YNi3ZnAl (P2/m)

YNi3ZnAl was derived from CaNi3ZnAl (P2/m; itself a constructed crystal) by replacing Ca by Y.

Method
r2SCAN: meta-GGA DFT, gave the structure
HSE06: hybrid DFT, relaxed for itself

Computing times, on virtual CPUs of a shared AMD EPYC server
Method | k-points | One run
r2SCAN | 9×10×9 | 1.7 min on 1 CPU
r2SCAN+SOC | 9×10×9 | 1.8 min on 2 CPUs
HSE06 | 7×8×7 | 58 s on 4 CPUs
HSE12s+SOC | 7×8×7 | 3.3 min on 16 CPUs
One run is the wall time to compute the 6-atom cell from scratch, at fixed geometry with those k-points, plus any analysis of its bands, orbitals and charges, which differs between methods.

The properties listed below are for a state with no moment on Ni. The plasma energy is the unscreened one, from the bands' slopes on the Fermi surface, which was sampled on a fine grid of its own, and not on the k-mesh. It is not the plasmon's energy, which is shifted by transitions between bands. Among metals that have been measured, Drude fits to optical data mostly come within 10% of such values for simple and noble metals. They are up to about 40% lower for transition metals and their compounds, and lower still for strongly correlated ones. The mean over directions is a root mean square. The resistivity is only the part that phonons cause in a perfect, ordered crystal, by the Boltzmann equation with harmonic phonons and no thermal expansion. In tests, half of 74 compounds measured 1.1 to 2 times r2SCAN's value, or 1.2 to 2.1 times PBEsol's, in part from their defects. A quarter measured more, carbides often several times as much, and a few about a third less than was computed. The mean over directions is the inverse of the mean conductivity, and is near a polycrystal's value. HSE06 tends to make a metal's bands too wide and its moments too large, so a GGA is often nearer to measurement.

Structure
data_YNi3ZnAl
_symmetry_space_group_name_H-M 'P2/m'
_symmetry_Int_Tables_number 10
_cell_length_a 4.917
_cell_length_b 4.012
_cell_length_c 5.031
_cell_angle_alpha 90
_cell_angle_beta 118.64
_cell_angle_gamma 90
loop_
_atom_site_label
_atom_site_fract_x
_atom_site_fract_y
_atom_site_fract_z
Al1 0 0.5 0.5
Y1 0 0 0
Ni1 0.5 0.5 0.5
Ni2 0.3267 0 0.6575
Zn1 0.5 0.5 0

Properties
Property | r2SCAN | HSE06
Formation energy (eV/atom) | −0.492 | −0.489
Volume per atom (Å³) | 14.52 | 14.67
Resistivity from phonons at 300 K (mean over directions), in μΩ cm | 13.7 | n/a
Drude plasma energy (mean over directions), in eV | 4.82 | n/a

It has no band gap in r2SCAN. It has none in HSE06 or HSE12s+SOC either.

Stability
At 0 K, r2SCAN finds no imaginary vibration in a supercell of 72 atoms.